Relaxed structures from a DFT study of interstitial C at the I2 stacking fault on (0001) in Ru (P63/mmc)

They can include metastable forms and reference structures, such as a clean host or a free molecule. Learned potentials proposed many of the starting structures, and made any amorphous part.

A guest at one site (CRu144), relaxed in r2SCAN:
145
Lattice="8.1128 -4.6839 0 0 9.3679 0 -1.3521 -0.7807 25.6536" pbc="T T T"
Ru 6.762 -3.903 2.087
Ru 2.705 -1.56 2.081
Ru 5.41 -1.56 2.083
Ru 1.352 0.781 2.087
Ru 4.058 0.781 2.082
Ru 6.761 0.781 2.084
Ru 0.002 3.123 2.081
Ru 2.705 3.125 2.082
Ru 5.41 3.124 2.081
Ru 1.354 5.465 2.083
Ru 4.057 5.465 2.084
Ru 0.001 7.808 2.087
Ru 4.062 -2.341 4.21
Ru 6.762 -2.339 4.217
Ru 0.004 0.002 4.207
Ru 2.709 0.004 4.215
Ru 5.411 0.002 4.214
Ru 1.358 2.345 4.215
Ru 4.057 2.343 4.211
Ru 6.764 2.341 4.216
Ru 0.003 4.688 4.21
Ru 2.707 4.686 4.214
Ru 5.41 4.688 4.216
Ru 1.355 7.026 4.217
Ru 6.759 -3.902 6.343
Ru 2.706 -1.562 6.334
Ru 1.355 0.782 6.345
Ru 0 3.125 6.334
Ru 5.407 3.122 6.332
Ru 0.001 7.805 6.343
Ru 5.408 -1.56 6.354
Ru 4.057 0.78 6.353
Ru 6.761 0.781 6.355
Ru 2.704 3.124 6.353
Ru 1.353 5.464 6.354
Ru 4.057 5.465 6.355
Ru 0.001 0.001 8.431
Ru 4.059 -2.342 8.454
Ru 6.766 -2.334 8.464
Ru 2.712 -0.006 8.462
Ru 5.41 0.001 8.467
Ru 4.057 2.343 8.452
Ru 6.753 2.342 8.462
Ru 1.351 2.352 8.462
Ru 0.001 4.686 8.454
Ru 2.706 4.685 8.467
Ru 5.405 4.678 8.462
Ru 1.361 7.027 8.464
Ru 6.667 -3.857 10.557
Ru 2.73 -1.585 10.589
Ru 5.401 -1.579 10.61
Ru 1.433 0.828 10.555
Ru 4.036 0.782 10.608
Ru 6.764 0.785 10.611
Ru 2.695 3.105 10.608
Ru 5.366 3.098 10.589
Ru -0.008 3.157 10.589
Ru 1.333 5.467 10.61
Ru 4.061 5.466 10.611
Ru -0.007 7.703 10.557
C 0 0 11.722
Ru 4.051 -0.782 12.833
Ru 6.78 -0.783 12.834
Ru 5.417 1.579 12.835
Ru 1.348 3.9 12.833
Ru 4.076 3.902 12.835
Ru 2.711 6.263 12.834
Ru 5.383 -3.099 12.855
Ru 1.445 -0.827 12.887
Ru 2.746 1.586 12.855
Ru 0.006 1.665 12.887
Ru 6.679 3.857 12.889
Ru 0.008 6.211 12.855
Ru 4.053 -2.342 14.99
Ru 6.751 -2.342 14.98
Ru -0.001 -0.001 15.012
Ru 2.708 0.006 14.981
Ru 5.407 -0.001 14.976
Ru 1.359 2.342 14.981
Ru 4.055 2.341 14.992
Ru 6.762 2.332 14.981
Ru -0.002 4.682 14.99
Ru 2.702 4.683 14.976
Ru 5.401 4.69 14.981
Ru 1.347 7.018 14.98
Ru 5.406 -3.121 17.11
Ru 1.353 -0.782 17.1
Ru 4.056 -0.78 17.089
Ru 6.759 -0.78 17.09
Ru -0.001 1.563 17.1
Ru 2.706 1.562 17.111
Ru 5.408 1.56 17.091
Ru 1.352 3.903 17.089
Ru 4.055 3.904 17.091
Ru 6.758 3.902 17.098
Ru 0 6.243 17.11
Ru 2.704 6.244 17.09
Ru 4.051 -2.343 19.233
Ru 6.757 -2.341 19.227
Ru -0.004 -0.002 19.237
Ru 2.703 -0.004 19.228
Ru 5.405 -0.002 19.23
Ru 1.348 2.343 19.228
Ru 4.055 2.341 19.232
Ru 6.755 2.34 19.228
Ru -0.004 4.68 19.233
Ru 2.701 4.682 19.23
Ru 5.403 4.68 19.228
Ru 1.351 7.023 19.227
Ru 5.407 -3.124 21.363
Ru 1.35 -0.781 21.357
Ru 4.055 -0.781 21.359
Ru 6.758 -0.781 21.36
Ru -0.001 1.56 21.357
Ru 2.702 1.56 21.362
Ru 5.407 1.559 21.362
Ru 1.351 3.903 21.359
Ru 4.054 3.903 21.362
Ru 6.76 3.903 21.357
Ru -0.002 6.245 21.363
Ru 2.703 6.244 21.36
Ru 4.053 -2.343 23.487
Ru 6.759 -2.343 23.483
Ru -0.003 -0.001 23.492
Ru 2.701 -0.002 23.485
Ru 5.406 -0.001 23.489
Ru 1.349 2.341 23.485
Ru 4.055 2.341 23.485
Ru 6.758 2.341 23.484
Ru -0.002 4.682 23.487
Ru 2.702 4.683 23.489
Ru 5.406 4.682 23.484
Ru 1.35 7.026 23.483
Ru 2.707 -3.122 25.61
Ru 5.41 -3.122 25.614
Ru -1.35 -0.779 25.605
Ru 1.354 -0.779 25.613
Ru 4.058 -0.78 25.608
Ru 0.002 1.562 25.613
Ru 2.706 1.562 25.613
Ru 5.411 1.563 25.612
Ru -1.35 3.906 25.61
Ru 1.354 3.905 25.608
Ru 4.059 3.905 25.612
Ru 0.001 6.247 25.614

A guest at one site (CRu144), relaxed in r2SCAN:
145
Lattice="8.1128 -4.6839 0 0 9.3679 0 -1.3521 -0.7807 25.6536" pbc="T T T"
Ru 6.762 -3.904 2.08
Ru 2.705 -1.559 2.078
Ru 5.41 -1.56 2.081
Ru 1.354 0.782 2.087
Ru 4.057 0.782 2.085
Ru 6.761 0.781 2.082
Ru 0.002 3.122 2.078
Ru 2.705 3.123 2.085
Ru 5.408 3.122 2.078
Ru 1.354 5.465 2.081
Ru 4.057 5.465 2.082
Ru 0 7.809 2.08
Ru 4.061 -2.342 4.211
Ru 6.76 -2.341 4.212
Ru 0 0 4.209
Ru 2.708 -0.001 4.215
Ru 5.413 0.001 4.21
Ru 1.353 2.345 4.215
Ru 4.061 2.345 4.217
Ru 6.766 2.344 4.211
Ru 0.003 4.688 4.211
Ru 2.707 4.688 4.21
Ru 5.412 4.688 4.211
Ru 1.352 7.026 4.212
Ru 6.757 -3.905 6.348
Ru 2.704 -1.573 6.318
Ru 5.411 -1.565 6.348
Ru 1.344 0.776 6.335
Ru 4.064 0.776 6.335
Ru 6.765 0.78 6.348
Ru -0.01 3.128 6.318
Ru 2.704 3.132 6.335
Ru 5.418 3.128 6.321
Ru 1.35 5.469 6.348
Ru 4.057 5.469 6.348
Ru -0.003 7.804 6.348
Ru 2.704 -0.067 8.434
Ru 1.294 2.375 8.434
Ru 4.116 2.377 8.436
Ru 4.049 -2.332 8.47
Ru 6.774 -2.338 8.47
Ru -0.016 -0.009 8.454
Ru 5.428 -0.009 8.454
Ru 6.752 2.346 8.47
Ru 0.005 4.673 8.47
Ru 2.706 4.706 8.454
Ru 5.407 4.675 8.47
Ru 1.362 7.036 8.47
C 2.7 1.559 9.701
Ru 6.748 -3.912 10.594
Ru 2.696 -1.614 10.638
Ru 5.404 -1.568 10.596
Ru 6.757 0.773 10.594
Ru -0.05 3.142 10.638
Ru 5.444 3.143 10.638
Ru 1.344 5.464 10.596
Ru 4.048 5.465 10.594
Ru -0.014 7.8 10.594
Ru 1.238 0.715 10.714
Ru 4.161 0.714 10.715
Ru 2.699 3.247 10.715
Ru 4.045 -0.786 12.847
Ru 5.414 1.586 12.847
Ru 1.341 3.897 12.847
Ru 4.081 3.895 12.847
Ru 5.418 -3.117 12.855
Ru 1.377 -0.786 12.852
Ru 6.784 -0.786 12.855
Ru 0.008 1.586 12.852
Ru 2.712 1.566 12.894
Ru 6.752 3.898 12.853
Ru 0.01 6.251 12.855
Ru 2.712 6.269 12.855
Ru 4.056 -2.353 14.988
Ru 6.751 -2.338 14.988
Ru -0.002 -0.001 14.987
Ru 2.703 -0.007 14.991
Ru 5.406 -0.001 14.986
Ru 1.345 2.344 14.991
Ru 4.061 2.344 14.989
Ru 6.766 2.344 14.989
Ru -0.01 4.689 14.988
Ru 2.702 4.682 14.986
Ru 5.413 4.688 14.989
Ru 1.35 7.016 14.988
Ru 5.408 -3.123 17.103
Ru 1.351 -0.783 17.093
Ru 4.057 -0.782 17.092
Ru 6.76 -0.781 17.098
Ru -0.003 1.561 17.093
Ru 2.703 1.561 17.102
Ru 5.409 1.561 17.092
Ru 1.351 3.905 17.092
Ru 4.056 3.904 17.092
Ru 6.76 3.903 17.095
Ru 0 6.245 17.103
Ru 2.704 6.245 17.098
Ru 4.052 -2.344 19.23
Ru 6.758 -2.344 19.228
Ru -0.003 -0.002 19.232
Ru 2.7 -0.002 19.229
Ru 5.404 -0.002 19.233
Ru 1.348 2.34 19.229
Ru 4.052 2.34 19.227
Ru 6.756 2.341 19.229
Ru -0.004 4.681 19.23
Ru 2.701 4.681 19.233
Ru 5.405 4.681 19.229
Ru 1.348 7.025 19.228
Ru 5.407 -3.124 21.361
Ru 1.351 -0.781 21.361
Ru 4.054 -0.781 21.357
Ru 6.759 -0.782 21.361
Ru -0.001 1.561 21.361
Ru 2.703 1.561 21.365
Ru 5.407 1.561 21.359
Ru 1.35 3.902 21.357
Ru 4.055 3.902 21.359
Ru 6.759 3.902 21.359
Ru -0.002 6.245 21.361
Ru 2.702 6.245 21.361
Ru 4.054 -2.344 23.485
Ru 6.758 -2.343 23.481
Ru -0.003 -0.002 23.487
Ru 2.702 -0.002 23.484
Ru 5.407 -0.002 23.486
Ru 1.349 2.341 23.484
Ru 4.055 2.341 23.482
Ru 6.758 2.34 23.485
Ru -0.003 4.683 23.485
Ru 2.702 4.683 23.486
Ru 5.405 4.682 23.485
Ru 1.35 7.025 23.481
Ru 2.705 -3.121 25.61
Ru 5.411 -3.121 25.611
Ru -1.35 -0.779 25.605
Ru 1.355 -0.779 25.606
Ru 4.058 -0.779 25.604
Ru 0.002 1.563 25.606
Ru 2.705 1.562 25.608
Ru 5.41 1.563 25.609
Ru -1.351 3.904 25.61
Ru 1.354 3.904 25.604
Ru 4.058 3.904 25.609
Ru 0.002 6.247 25.611

A guest at one site (CRu144), relaxed in r2SCAN:
145
Lattice="8.1128 -4.6839 0 0 9.3679 0 -1.3521 -0.7807 25.6536" pbc="T T T"
Ru 6.758 -3.902 2.077
Ru 2.705 -1.562 2.082
Ru 5.409 -1.563 2.078
Ru 1.351 0.78 2.086
Ru 4.059 0.78 2.086
Ru 6.765 0.783 2.078
Ru -0.001 3.124 2.082
Ru 2.705 3.125 2.086
Ru 5.411 3.124 2.081
Ru 1.351 5.466 2.078
Ru 4.06 5.467 2.078
Ru 0 7.804 2.077
Ru 4.061 -2.343 4.212
Ru 6.759 -2.34 4.212
Ru -0.013 -0.007 4.188
Ru 2.707 -0.008 4.202
Ru 5.426 -0.007 4.189
Ru 1.346 2.349 4.202
Ru 4.067 2.349 4.201
Ru 6.767 2.344 4.212
Ru 0.001 4.689 4.212
Ru 2.707 4.703 4.189
Ru 5.413 4.689 4.212
Ru 1.353 7.024 4.212
Ru 2.702 -1.597 6.341
Ru 1.257 0.726 6.314
Ru 4.149 0.727 6.316
Ru -0.032 3.139 6.341
Ru 5.439 3.14 6.341
Ru 2.704 3.23 6.316
Ru 6.763 -3.91 6.363
Ru 5.411 -1.556 6.363
Ru 6.757 0.774 6.361
Ru 1.358 5.465 6.363
Ru 4.049 5.466 6.361
Ru -0.005 7.812 6.363
C 2.703 1.561 7.408
Ru 4.05 -2.341 8.482
Ru 6.765 -2.335 8.483
Ru 2.702 -0.092 8.526
Ru -0.028 -0.016 8.505
Ru 5.438 -0.016 8.505
Ru 6.758 2.348 8.482
Ru 1.271 2.387 8.526
Ru 4.139 2.39 8.523
Ru -0.002 4.678 8.482
Ru 2.705 4.718 8.505
Ru 5.412 4.679 8.482
Ru 1.36 7.027 8.483
Ru 6.748 -3.912 10.627
Ru 5.4 -1.568 10.627
Ru 1.325 0.765 10.641
Ru 4.064 0.765 10.64
Ru 6.753 0.774 10.626
Ru 2.694 3.137 10.64
Ru 1.342 5.461 10.627
Ru 4.047 5.461 10.626
Ru -0.014 7.801 10.627
Ru 2.697 -1.582 10.657
Ru -0.022 3.127 10.657
Ru 5.415 3.127 10.656
Ru 2.714 1.567 12.848
Ru 5.419 -3.118 12.857
Ru 1.36 -0.778 12.855
Ru 4.064 -0.775 12.854
Ru 6.766 -0.778 12.86
Ru 0.007 1.567 12.855
Ru 5.413 1.568 12.855
Ru 1.361 3.907 12.854
Ru 4.064 3.904 12.855
Ru 6.771 3.91 12.858
Ru 2.709 6.249 12.86
Ru 0.009 6.252 12.857
Ru 4.055 -2.343 14.987
Ru 6.758 -2.343 14.987
Ru -0.001 -0.001 14.991
Ru 2.702 -0.001 14.985
Ru 5.406 0 14.989
Ru 1.35 2.341 14.985
Ru 4.054 2.341 14.985
Ru 6.759 2.34 14.986
Ru -0.002 4.684 14.987
Ru 2.703 4.682 14.989
Ru 5.406 4.684 14.986
Ru 1.35 7.025 14.987
Ru 5.407 -3.123 17.096
Ru 1.353 -0.781 17.094
Ru 4.055 -0.78 17.094
Ru 6.761 -0.781 17.095
Ru 0 1.562 17.094
Ru 2.703 1.561 17.093
Ru 5.407 1.562 17.094
Ru 1.352 3.902 17.094
Ru 4.056 3.902 17.094
Ru 6.76 3.903 17.093
Ru -0.001 6.245 17.096
Ru 2.703 6.246 17.095
Ru 4.053 -2.344 19.229
Ru 6.758 -2.344 19.228
Ru -0.004 -0.002 19.229
Ru 2.7 -0.002 19.229
Ru 5.405 -0.002 19.229
Ru 1.348 2.339 19.229
Ru 4.053 2.34 19.227
Ru 6.756 2.34 19.229
Ru -0.004 4.682 19.229
Ru 2.701 4.682 19.229
Ru 5.404 4.682 19.229
Ru 1.349 7.025 19.228
Ru 5.407 -3.123 21.359
Ru 1.351 -0.781 21.359
Ru 4.054 -0.781 21.357
Ru 6.759 -0.782 21.359
Ru -0.002 1.561 21.359
Ru 2.703 1.561 21.358
Ru 5.406 1.561 21.359
Ru 1.35 3.901 21.357
Ru 4.055 3.902 21.359
Ru 6.759 3.903 21.358
Ru -0.002 6.245 21.359
Ru 2.702 6.245 21.359
Ru 4.054 -2.343 23.482
Ru 6.758 -2.344 23.48
Ru -0.003 -0.002 23.482
Ru 2.702 -0.001 23.481
Ru 5.406 -0.002 23.482
Ru 1.35 2.341 23.481
Ru 4.053 2.34 23.481
Ru 6.757 2.341 23.482
Ru -0.002 4.683 23.482
Ru 2.701 4.683 23.482
Ru 5.406 4.682 23.482
Ru 1.349 7.025 23.48
Ru 2.705 -3.121 25.606
Ru 5.411 -3.121 25.606
Ru -1.349 -0.779 25.606
Ru 1.354 -0.779 25.607
Ru 4.057 -0.779 25.606
Ru 6.762 -0.781 25.606
Ru 0.002 1.562 25.607
Ru 2.705 1.562 25.607
Ru 5.408 1.563 25.606
Ru 1.354 3.903 25.606
Ru 4.058 3.903 25.606
Ru 0.003 6.247 25.606

A guest at one site (CRu144), relaxed in r2SCAN:
145
Lattice="8.1128 -4.6839 0 0 9.3679 0 -1.3521 -0.7807 25.6536" pbc="T T T"
Ru 2.705 -0.101 0.005
Ru 1.265 2.393 0.005
Ru 4.147 2.394 0.003
Ru 6.758 -3.902 2.106
Ru 2.706 -1.578 2.13
Ru 5.411 -1.564 2.105
Ru 1.345 0.777 2.117
Ru 4.066 0.777 2.116
Ru 6.766 0.782 2.105
Ru -0.014 3.132 2.13
Ru 2.706 3.133 2.116
Ru 5.425 3.132 2.129
Ru 1.351 5.468 2.105
Ru 4.06 5.468 2.105
Ru 0 7.804 2.106
Ru 4.063 -2.341 4.241
Ru 6.761 -2.342 4.24
Ru 0.001 0.001 4.238
Ru 2.708 0 4.234
Ru 5.413 0.001 4.238
Ru 1.354 2.345 4.234
Ru 4.06 2.344 4.233
Ru 6.767 2.343 4.241
Ru 0.004 4.689 4.241
Ru 2.707 4.687 4.238
Ru 5.412 4.689 4.241
Ru 1.352 7.026 4.24
Ru 6.762 -3.904 6.375
Ru 2.704 -1.561 6.376
Ru 5.409 -1.56 6.376
Ru 1.353 0.781 6.374
Ru 4.056 0.781 6.374
Ru 6.76 0.78 6.374
Ru 0 3.122 6.376
Ru 2.704 3.122 6.374
Ru 5.407 3.122 6.376
Ru 1.353 5.464 6.376
Ru 4.056 5.464 6.374
Ru 0 7.808 6.375
Ru 4.057 -2.342 8.483
Ru 6.761 -2.341 8.483
Ru 0.002 0.001 8.484
Ru 2.705 0.001 8.483
Ru 5.409 0.001 8.485
Ru 1.353 2.343 8.483
Ru 4.058 2.343 8.482
Ru 6.762 2.343 8.483
Ru 0 4.684 8.483
Ru 2.706 4.684 8.485
Ru 5.41 4.685 8.483
Ru 1.353 7.026 8.483
Ru 6.753 -3.91 10.61
Ru 2.696 -1.565 10.613
Ru 5.398 -1.564 10.61
Ru 1.341 0.774 10.609
Ru 4.048 0.774 10.61
Ru 6.749 0.775 10.609
Ru -0.007 3.117 10.613
Ru 2.695 3.119 10.61
Ru 5.4 3.118 10.613
Ru 1.345 5.457 10.61
Ru 4.046 5.457 10.609
Ru -0.01 7.803 10.61
Ru 5.42 -3.117 12.837
Ru 1.362 -0.777 12.837
Ru 4.064 -0.775 12.834
Ru 6.771 -0.778 12.836
Ru 0.008 1.568 12.837
Ru 2.716 1.568 12.838
Ru 5.416 1.568 12.836
Ru 1.36 3.907 12.834
Ru 4.066 3.906 12.836
Ru 6.769 3.908 12.834
Ru 0.01 6.253 12.837
Ru 2.712 6.253 12.836
Ru 4.056 -2.342 14.963
Ru 6.76 -2.343 14.962
Ru -0.001 -0.001 14.964
Ru 2.703 -0.001 14.963
Ru 5.408 -0.001 14.963
Ru 1.351 2.341 14.963
Ru 4.054 2.341 14.962
Ru 6.759 2.341 14.963
Ru 0 4.684 14.963
Ru 2.703 4.684 14.963
Ru 5.407 4.683 14.963
Ru 1.351 7.026 14.962
Ru 5.41 -3.122 17.072
Ru 1.352 -0.78 17.072
Ru 4.056 -0.78 17.07
Ru 6.76 -0.782 17.071
Ru 0.001 1.561 17.072
Ru 2.703 1.561 17.073
Ru 5.407 1.562 17.071
Ru 1.353 3.903 17.07
Ru 4.056 3.902 17.071
Ru 6.762 3.904 17.07
Ru 0.001 6.246 17.072
Ru 2.703 6.246 17.071
Ru 4.053 -2.347 19.205
Ru 6.756 -2.343 19.209
Ru -0.004 -0.002 19.214
Ru 2.702 -0.003 19.213
Ru 5.409 0 19.206
Ru 1.348 2.342 19.213
Ru 4.055 2.341 19.208
Ru 6.757 2.337 19.205
Ru -0.006 4.683 19.205
Ru 2.704 4.684 19.206
Ru 5.402 4.683 19.205
Ru 1.349 7.022 19.209
Ru 5.404 -3.124 21.341
Ru 1.351 -0.791 21.331
Ru 4.07 -0.79 21.316
Ru 6.758 -0.778 21.341
Ru -0.01 1.565 21.331
Ru 2.711 1.565 21.329
Ru 5.411 1.56 21.341
Ru 1.351 3.92 21.316
Ru 4.057 3.906 21.341
Ru 6.744 3.894 21.317
Ru -0.004 6.242 21.341
Ru 2.706 6.242 21.341
Ru -0.091 -0.052 23.443
Ru 2.792 -0.051 23.442
Ru 1.352 2.443 23.442
Ru 4.058 -2.336 23.482
Ru 6.728 -2.326 23.461
Ru 5.402 -0.008 23.482
Ru 6.755 2.348 23.482
Ru 4.084 2.358 23.461
Ru 0.006 4.682 23.482
Ru 2.694 4.682 23.482
Ru 5.411 4.676 23.482
Ru 1.349 6.99 23.461
C 1.352 0.781 24.55
Ru 5.415 -3.114 25.618
Ru 4.089 -0.796 25.639
Ru 6.76 -0.787 25.618
Ru 5.406 1.57 25.618
Ru 1.355 3.939 25.639
Ru 4.063 3.897 25.618
Ru 6.733 3.887 25.639
Ru 0.011 6.247 25.618
Ru 2.698 6.247 25.618
